Relaxed crystal structures

Ba24GeNb15O64 (R3m), relaxed in r2SCAN:
{"group": "R3m", "cell": {"a": 12.104, "c": 42.693}, "sites": [["Ba", "3a", 0, 0, 0], ["Ba", "3a", 0, 0, 0.0992], ["Ba", "3a", 0, 0, 0.1993], ["Ba", "3a", 0, 0, 0.498], ["Ba", "3a", 0, 0, 0.5992], ["Ba", "3a", 0, 0, 0.6987], ["Ba", "9b", 0.1654, 0.8346, 0.9326], ["Ba", "9b", 0.1661, 0.8339, 0.3329], ["Ba", "9b", 0.166, 0.834, 0.4321], ["Ba", "9b", 0.1662, 0.8338, 0.5321], ["Ba", "9b", 0.1666, 0.8334, 0.833], ["Ba", "9b", 0.1689, 0.8311, 0.0327], ["Ge", "3a", 0, 0, 0.3945], ["Nb", "3a", 0, 0, 0.3021], ["Nb", "3a", 0, 0, 0.8018], ["Nb", "3a", 0, 0, 0.8963], ["Nb", "9b", 0.1657, 0.8343, 0.1354], ["Nb", "9b", 0.1674, 0.8326, 0.2297], ["Nb", "9b", 0.1667, 0.8333, 0.6354], ["Nb", "9b", 0.1668, 0.8332, 0.7298], ["O", "3a", 0, 0, 0.2591], ["O", "3a", 0, 0, 0.436], ["O", "3a", 0, 0, 0.7588], ["O", "3a", 0, 0, 0.9393], ["O", "9b", 0.0797, 0.9203, 0.3819], ["O", "9b", 0.0833, 0.9167, 0.1509], ["O", "9b", 0.0833, 0.9167, 0.6498], ["O", "9b", 0.0832, 0.9168, 0.8818], ["O", "9b", 0.1618, 0.8382, 0.0926], ["O", "9b", 0.1666, 0.8334, 0.7728], ["O", "9b", 0.1675, 0.8325, 0.5924], ["O", "9b", 0.1693, 0.8307, 0.2728], ["O", "9b", 0.2502, 0.7498, 0.2145], ["O", "9b", 0.25, 0.75, 0.483], ["O", "9b", 0.2499, 0.7501, 0.7154], ["O", "9b", 0.2498, 0.7502, 0.9828], ["O", "18c", 0.0005, 0.2512, 0.2155], ["O", "18c", 0.0828, 0.416, 0.382], ["O", "18c", 0.0831, 0.4161, 0.65], ["O", "18c", 0.0845, 0.4178, 0.1492]]}

Ba24Nb15TeO64 (R3m), relaxed in r2SCAN:
{"group": "R3m", "cell": {"a": 12.158, "c": 42.602}, "sites": [["Ba", "3a", 0, 0, 0], ["Ba", "3a", 0, 0, 0.0999], ["Ba", "3a", 0, 0, 0.2007], ["Ba", "3a", 0, 0, 0.4968], ["Ba", "3a", 0, 0, 0.5995], ["Ba", "3a", 0, 0, 0.6998], ["Ba", "9b", 0.1638, 0.8362, 0.033], ["Ba", "9b", 0.1647, 0.8353, 0.5325], ["Ba", "9b", 0.1662, 0.8338, 0.9333], ["Ba", "9b", 0.167, 0.833, 0.8342], ["Ba", "9b", 0.1679, 0.8321, 0.3336], ["Ba", "9b", 0.1714, 0.8286, 0.4337], ["Nb", "3a", 0, 0, 0.304], ["Nb", "3a", 0, 0, 0.804], ["Nb", "3a", 0, 0, 0.897], ["Nb", "9b", 0.1645, 0.8355, 0.1357], ["Nb", "9b", 0.1662, 0.8338, 0.6359], ["Nb", "9b", 0.1665, 0.8335, 0.7305], ["Nb", "9b", 0.168, 0.832, 0.2302], ["Te", "3a", 0, 0, 0.3918], ["O", "3a", 0, 0, 0.2609], ["O", "3a", 0, 0, 0.4353], ["O", "3a", 0, 0, 0.7608], ["O", "3a", 0, 0, 0.94], ["O", "9b", 0.0833, 0.9167, 0.1523], ["O", "9b", 0.0834, 0.9166, 0.6505], ["O", "9b", 0.0833, 0.9167, 0.8829], ["O", "9b", 0.0901, 0.9099, 0.385], ["O", "9b", 0.1556, 0.8444, 0.0929], ["O", "9b", 0.1638, 0.8362, 0.7737], ["O", "9b", 0.1656, 0.8344, 0.5928], ["O", "9b", 0.1712, 0.8288, 0.2732], ["O", "9b", 0.25, 0.75, 0.2144], ["O", "9b", 0.2505, 0.7495, 0.4851], ["O", "9b", 0.2496, 0.7504, 0.7159], ["O", "9b", 0.25, 0.75, 0.9848], ["O", "18c", 0.0015, 0.2491, 0.7157], ["O", "18c", 0.001, 0.2513, 0.2164], ["O", "18c", 0.084, 0.4162, 0.1492], ["O", "18c", 0.0838, 0.4162, 0.6502]]}

Ba24Nb15O60(SO4) (R3m), relaxed in r2SCAN:
{"group": "R3m", "cell": {"a": 12.081, "c": 42.727}, "sites": [["Ba", "3a", 0, 0, 0], ["Ba", "3a", 0, 0, 0.0995], ["Ba", "3a", 0, 0, 0.2005], ["Ba", "3a", 0, 0, 0.4984], ["Ba", "3a", 0, 0, 0.5992], ["Ba", "3a", 0, 0, 0.6993], ["Ba", "9b", 0.1631, 0.8369, 0.932], ["Ba", "9b", 0.166, 0.834, 0.532], ["Ba", "9b", 0.1668, 0.8332, 0.0329], ["Ba", "9b", 0.1671, 0.8329, 0.4326], ["Ba", "9b", 0.1673, 0.8327, 0.8331], ["Ba", "9b", 0.1693, 0.8307, 0.3326], ["Nb", "3a", 0, 0, 0.395], ["Nb", "3a", 0, 0, 0.8023], ["Nb", "3a", 0, 0, 0.8963], ["Nb", "9b", 0.1652, 0.8348, 0.1354], ["Nb", "9b", 0.1671, 0.8329, 0.6355], ["Nb", "9b", 0.1671, 0.8329, 0.73], ["Nb", "9b", 0.168, 0.832, 0.23], ["S", "3a", 0, 0, 0.3007], ["O", "3a", 0, 0, 0.266], ["O", "3a", 0, 0, 0.438], ["O", "3a", 0, 0, 0.7592], ["O", "3a", 0, 0, 0.9394], ["O", "9b", 0.0828, 0.9172, 0.1513], ["O", "9b", 0.0835, 0.9165, 0.6498], ["O", "9b", 0.0834, 0.9166, 0.8818], ["O", "9b", 0.0835, 0.9165, 0.3804], ["O", "9b", 0.1623, 0.8377, 0.0923], ["O", "9b", 0.1678, 0.8322, 0.7731], ["O", "9b", 0.1701, 0.8299, 0.5925], ["O", "9b", 0.1738, 0.8262, 0.2728], ["O", "9b", 0.2502, 0.7498, 0.2139], ["O", "9b", 0.2498, 0.7502, 0.4834], ["O", "9b", 0.2502, 0.7498, 0.715], ["O", "9b", 0.2661, 0.7339, 0.979], ["O", "18c", 0.0001, 0.2502, 0.7155], ["O", "18c", 0.0019, 0.2544, 0.9835], ["O", "18c", 0.0827, 0.4154, 0.1495], ["O", "18c", 0.0858, 0.4186, 0.8831]]}

Ba24Nb15O60(AsO4) (R3m), no spin, relaxed in r2SCAN:
{"group": "R3m", "cell": {"a": 12.088, "c": 42.711}, "sites": [["Ba", "3a", 0, 0, 0], ["Ba", "3a", 0, 0, 0.0994], ["Ba", "3a", 0, 0, 0.1997], ["Ba", "3a", 0, 0, 0.4976], ["Ba", "3a", 0, 0, 0.5993], ["Ba", "3a", 0, 0, 0.6988], ["Ba", "9b", 0.1654, 0.8346, 0.9328], ["Ba", "9b", 0.1655, 0.8345, 0.333], ["Ba", "9b", 0.1652, 0.8348, 0.4326], ["Ba", "9b", 0.1661, 0.8339, 0.5323], ["Ba", "9b", 0.1666, 0.8334, 0.8332], ["Ba", "9b", 0.1683, 0.8317, 0.0329], ["As", "3a", 0, 0, 0.3963], ["Nb", "3a", 0, 0, 0.3024], ["Nb", "3a", 0, 0, 0.8019], ["Nb", "3a", 0, 0, 0.8965], ["Nb", "9b", 0.1655, 0.8345, 0.1356], ["Nb", "9b", 0.1677, 0.8323, 0.23], ["Nb", "9b", 0.1666, 0.8334, 0.6356], ["Nb", "9b", 0.1668, 0.8332, 0.7299], ["O", "3a", 0, 0, 0.2595], ["O", "3a", 0, 0, 0.436], ["O", "3a", 0, 0, 0.7589], ["O", "3a", 0, 0, 0.9395], ["O", "9b", 0.0767, 0.9233, 0.383], ["O", "9b", 0.0831, 0.9169, 0.1511], ["O", "9b", 0.0832, 0.9168, 0.6501], ["O", "9b", 0.0833, 0.9167, 0.8819], ["O", "9b", 0.1614, 0.8386, 0.0928], ["O", "9b", 0.1669, 0.8331, 0.7729], ["O", "9b", 0.1674, 0.8326, 0.5926], ["O", "9b", 0.1703, 0.8297, 0.273], ["O", "9b", 0.2503, 0.7497, 0.2145], ["O", "9b", 0.25, 0.75, 0.4831], ["O", "9b", 0.2499, 0.7501, 0.7155], ["O", "9b", 0.2497, 0.7503, 0.9831], ["O", "18c", 0.0005, 0.2512, 0.2158], ["O", "18c", 0.082, 0.4148, 0.3821], ["O", "18c", 0.083, 0.4161, 0.6502], ["O", "18c", 0.0841, 0.4174, 0.1495]]}

Ba24SnNb15O64 (R3m), relaxed in r2SCAN:
{"group": "R3m", "cell": {"a": 12.144, "c": 42.711}, "sites": [["Ba", "3a", 0, 0, 0], ["Ba", "3a", 0, 0, 0.0994], ["Ba", "3a", 0, 0, 0.1986], ["Ba", "3a", 0, 0, 0.4995], ["Ba", "3a", 0, 0, 0.5992], ["Ba", "3a", 0, 0, 0.6983], ["Ba", "9b", 0.1655, 0.8345, 0.833], ["Ba", "9b", 0.1665, 0.8335, 0.3329], ["Ba", "9b", 0.1664, 0.8336, 0.433], ["Ba", "9b", 0.166, 0.834, 0.5322], ["Ba", "9b", 0.1669, 0.8331, 0.0323], ["Ba", "9b", 0.1669, 0.8331, 0.9326], ["Sn", "3a", 0, 0, 0.804], ["Nb", "3a", 0, 0, 0.302], ["Nb", "3a", 0, 0, 0.3964], ["Nb", "3a", 0, 0, 0.8967], ["Nb", "9b", 0.1664, 0.8336, 0.2298], ["Nb", "9b", 0.1663, 0.8337, 0.7297], ["Nb", "9b", 0.1667, 0.8333, 0.1354], ["Nb", "9b", 0.1671, 0.8329, 0.6355], ["O", "3a", 0, 0, 0.259], ["O", "3a", 0, 0, 0.4393], ["O", "3a", 0, 0, 0.758], ["O", "3a", 0, 0, 0.9397], ["O", "9b", 0.0831, 0.9169, 0.3819], ["O", "9b", 0.083, 0.917, 0.8823], ["O", "9b", 0.0835, 0.9165, 0.1497], ["O", "9b", 0.0837, 0.9163, 0.6495], ["O", "9b", 0.1661, 0.8339, 0.2728], ["O", "9b", 0.1659, 0.8341, 0.7727], ["O", "9b", 0.1669, 0.8331, 0.0923], ["O", "9b", 0.1682, 0.8318, 0.5925], ["O", "9b", 0.2452, 0.7548, 0.4842], ["O", "9b", 0.2497, 0.7503, 0.2156], ["O", "9b", 0.2496, 0.7504, 0.7155], ["O", "9b", 0.2503, 0.7497, 0.9831], ["O", "18c", 0.0004, 0.2502, 0.2153], ["O", "18c", 0.0004, 0.2499, 0.7152], ["O", "18c", 0.0836, 0.4167, 0.65], ["O", "18c", 0.0853, 0.4177, 0.1499]]}

Ba24Nb15VO64 (R3m), relaxed in r2SCAN:
{"group": "R3m", "cell": {"a": 12.089, "c": 42.72}, "sites": [["Ba", "3a", 0, 0, 0], ["Ba", "3a", 0, 0, 0.0994], ["Ba", "3a", 0, 0, 0.1995], ["Ba", "3a", 0, 0, 0.4983], ["Ba", "3a", 0, 0, 0.5993], ["Ba", "3a", 0, 0, 0.6989], ["Ba", "9b", 0.1637, 0.8363, 0.4323], ["Ba", "9b", 0.1663, 0.8337, 0.3329], ["Ba", "9b", 0.1665, 0.8335, 0.8331], ["Ba", "9b", 0.1657, 0.8343, 0.9328], ["Ba", "9b", 0.1665, 0.8335, 0.5322], ["Ba", "9b", 0.1688, 0.8312, 0.0328], ["Nb", "3a", 0, 0, 0.3023], ["Nb", "3a", 0, 0, 0.8017], ["Nb", "3a", 0, 0, 0.8965], ["Nb", "9b", 0.1658, 0.8342, 0.1356], ["Nb", "9b", 0.1675, 0.8325, 0.2299], ["Nb", "9b", 0.1667, 0.8333, 0.6356], ["Nb", "9b", 0.167, 0.833, 0.73], ["V", "3a", 0, 0, 0.3961], ["O", "3a", 0, 0, 0.2594], ["O", "3a", 0, 0, 0.436], ["O", "3a", 0, 0, 0.7587], ["O", "3a", 0, 0, 0.9395], ["O", "9b", 0.0774, 0.9226, 0.3826], ["O", "9b", 0.0831, 0.9169, 0.1509], ["O", "9b", 0.0833, 0.9167, 0.6501], ["O", "9b", 0.0833, 0.9167, 0.8819], ["O", "9b", 0.1632, 0.8368, 0.0927], ["O", "9b", 0.1673, 0.8327, 0.5925], ["O", "9b", 0.1682, 0.8318, 0.7729], ["O", "9b", 0.1695, 0.8305, 0.2729], ["O", "9b", 0.2503, 0.7497, 0.2147], ["O", "9b", 0.2499, 0.7501, 0.4828], ["O", "9b", 0.25, 0.75, 0.7154], ["O", "9b", 0.2497, 0.7503, 0.9831], ["O", "18c", 0.0004, 0.2511, 0.2157], ["O", "18c", 0.0819, 0.4147, 0.3822], ["O", "18c", 0.0829, 0.4161, 0.6502], ["O", "18c", 0.0844, 0.4177, 0.1496]]}

Ba24Nb15SbO64 (R3m), relaxed in r2SCAN:
{"group": "R3m", "cell": {"a": 12.125, "c": 42.74}, "sites": [["Ba", "3a", 0, 0, 0], ["Ba", "3a", 0, 0, 0.0996], ["Ba", "3a", 0, 0, 0.1993], ["Ba", "3a", 0, 0, 0.4999], ["Ba", "3a", 0, 0, 0.5996], ["Ba", "3a", 0, 0, 0.6993], ["Ba", "9b", 0.1664, 0.8336, 0.0326], ["Ba", "9b", 0.1665, 0.8335, 0.3332], ["Ba", "9b", 0.1665, 0.8335, 0.5326], ["Ba", "9b", 0.1667, 0.8333, 0.8333], ["Ba", "9b", 0.1665, 0.8335, 0.9329], ["Ba", "9b", 0.1677, 0.8323, 0.4332], ["Nb", "3a", 0, 0, 0.3024], ["Nb", "3a", 0, 0, 0.8026], ["Nb", "3a", 0, 0, 0.8969], ["Nb", "9b", 0.1664, 0.8336, 0.7301], ["Nb", "9b", 0.1666, 0.8334, 0.1357], ["Nb", "9b", 0.1667, 0.8333, 0.2301], ["Nb", "9b", 0.1667, 0.8333, 0.6357], ["Sb", "3a", 0, 0, 0.3969], ["O", "3a", 0, 0, 0.2594], ["O", "3a", 0, 0, 0.4406], ["O", "3a", 0, 0, 0.7596], ["O", "3a", 0, 0, 0.9398], ["O", "9b", 0.0835, 0.9165, 0.1503], ["O", "9b", 0.0835, 0.9165, 0.6501], ["O", "9b", 0.0832, 0.9168, 0.8824], ["O", "9b", 0.0845, 0.9155, 0.3823], ["O", "9b", 0.1659, 0.8341, 0.0928], ["O", "9b", 0.1657, 0.8343, 0.7731], ["O", "9b", 0.167, 0.833, 0.2731], ["O", "9b", 0.1668, 0.8332, 0.5928], ["O", "9b", 0.2498, 0.7502, 0.2156], ["O", "9b", 0.2502, 0.7498, 0.4838], ["O", "9b", 0.2497, 0.7503, 0.7158], ["O", "9b", 0.2502, 0.7498, 0.9835], ["O", "18c", 0.0003, 0.2502, 0.2158], ["O", "18c", 0.0003, 0.2498, 0.7156], ["O", "18c", 0.0831, 0.4161, 0.1502], ["O", "18c", 0.0835, 0.4165, 0.6502]]}

Ba24TiNb15O64 (R3m), relaxed in r2SCAN:
{"group": "R3m", "cell": {"a": 12.114, "c": 42.715}, "sites": [["Ba", "3a", 0, 0, 0], ["Ba", "3a", 0, 0, 0.0992], ["Ba", "3a", 0, 0, 0.199], ["Ba", "3a", 0, 0, 0.4993], ["Ba", "3a", 0, 0, 0.5993], ["Ba", "3a", 0, 0, 0.6989], ["Ba", "9b", 0.166, 0.834, 0.4322], ["Ba", "9b", 0.1659, 0.8341, 0.9327], ["Ba", "9b", 0.1668, 0.8332, 0.3329], ["Ba", "9b", 0.1666, 0.8334, 0.5322], ["Ba", "9b", 0.1666, 0.8334, 0.833], ["Ba", "9b", 0.1688, 0.8312, 0.0325], ["Ti", "3a", 0, 0, 0.3952], ["Nb", "3a", 0, 0, 0.302], ["Nb", "3a", 0, 0, 0.8019], ["Nb", "3a", 0, 0, 0.8964], ["Nb", "9b", 0.1662, 0.8338, 0.1355], ["Nb", "9b", 0.167, 0.833, 0.2298], ["Nb", "9b", 0.1668, 0.8332, 0.6355], ["Nb", "9b", 0.1669, 0.8331, 0.7299], ["O", "3a", 0, 0, 0.2591], ["O", "3a", 0, 0, 0.4378], ["O", "3a", 0, 0, 0.7589], ["O", "3a", 0, 0, 0.9394], ["O", "9b", 0.0816, 0.9184, 0.3814], ["O", "9b", 0.0834, 0.9166, 0.1505], ["O", "9b", 0.0835, 0.9165, 0.6498], ["O", "9b", 0.0831, 0.9169, 0.8819], ["O", "9b", 0.1641, 0.8359, 0.0926], ["O", "9b", 0.1674, 0.8326, 0.5924], ["O", "9b", 0.167, 0.833, 0.7728], ["O", "9b", 0.1677, 0.8323, 0.2727], ["O", "9b", 0.25, 0.75, 0.2151], ["O", "9b", 0.25, 0.75, 0.483], ["O", "9b", 0.2499, 0.7501, 0.7154], ["O", "9b", 0.2499, 0.7501, 0.9828], ["O", "18c", 0.0002, 0.2503, 0.7154], ["O", "18c", 0.0004, 0.2508, 0.2154], ["O", "18c", 0.0832, 0.4163, 0.65], ["O", "18c", 0.0843, 0.4175, 0.1495]]}

Ba24Nb15O60(SeO4) (R3m), relaxed in r2SCAN:
{"group": "R3m", "cell": {"a": 12.124, "c": 42.608}, "sites": [["Ba", "3a", 0, 0, 0], ["Ba", "3a", 0, 0, 0.0994], ["Ba", "3a", 0, 0, 0.2003], ["Ba", "3a", 0, 0, 0.4958], ["Ba", "3a", 0, 0, 0.5992], ["Ba", "3a", 0, 0, 0.6991], ["Ba", "9b", 0.165, 0.835, 0.5321], ["Ba", "9b", 0.1654, 0.8346, 0.9329], ["Ba", "9b", 0.1667, 0.8333, 0.033], ["Ba", "9b", 0.1669, 0.8331, 0.333], ["Ba", "9b", 0.1668, 0.8332, 0.8337], ["Ba", "9b", 0.1696, 0.8304, 0.4329], ["Nb", "3a", 0, 0, 0.3033], ["Nb", "3a", 0, 0, 0.803], ["Nb", "3a", 0, 0, 0.8965], ["Nb", "9b", 0.1643, 0.8357, 0.1354], ["Nb", "9b", 0.1664, 0.8336, 0.6356], ["Nb", "9b", 0.1667, 0.8333, 0.73], ["Nb", "9b", 0.1685, 0.8315, 0.2298], ["Se", "3a", 0, 0, 0.392], ["O", "3a", 0, 0, 0.2602], ["O", "3a", 0, 0, 0.4317], ["O", "3a", 0, 0, 0.7599], ["O", "3a", 0, 0, 0.9396], ["O", "9b", 0.0833, 0.9167, 0.1522], ["O", "9b", 0.0832, 0.9168, 0.6501], ["O", "9b", 0.0833, 0.9167, 0.8822], ["O", "9b", 0.0845, 0.9155, 0.3847], ["O", "9b", 0.1547, 0.8453, 0.0927], ["O", "9b", 0.1644, 0.8356, 0.7732], ["O", "9b", 0.1667, 0.8333, 0.5924], ["O", "9b", 0.1727, 0.8273, 0.2728], ["O", "9b", 0.2504, 0.7496, 0.2135], ["O", "9b", 0.2503, 0.7497, 0.4842], ["O", "9b", 0.2498, 0.7502, 0.7156], ["O", "9b", 0.2499, 0.7501, 0.9839], ["O", "18c", 0.0006, 0.2502, 0.7153], ["O", "18c", 0.001, 0.252, 0.2161], ["O", "18c", 0.0833, 0.416, 0.6501], ["O", "18c", 0.085, 0.4177, 0.1486]]}

Ba3Nb2O8 (R-3m), relaxed in HSEsol:
{"group": "R-3m", "cell": {"a": 6.003, "c": 21.086}, "sites": [["Ba", "3a", 0, 0, 0], ["Ba", "6c", 0, 0, 0.1987], ["Nb", "6c", 0, 0, 0.4055], ["O", "6c", 0, 0, 0.3193], ["O", "18h", 0.1665, 0.8335, 0.5655]]}

Ba3Nb2O8 (R-3), no spin, relaxed in r2SCAN:
{"group": "R-3", "cell": {"a": 6.068, "c": 21.35}, "sites": [["Ba", "3a", 0, 0, 0], ["Ba", "6c", 0, 0, 0.1992], ["Nb", "6c", 0, 0, 0.4057], ["O", "6c", 0, 0, 0.3199], ["O", "18f", 0.1946, 0.8631, 0.5656]]}
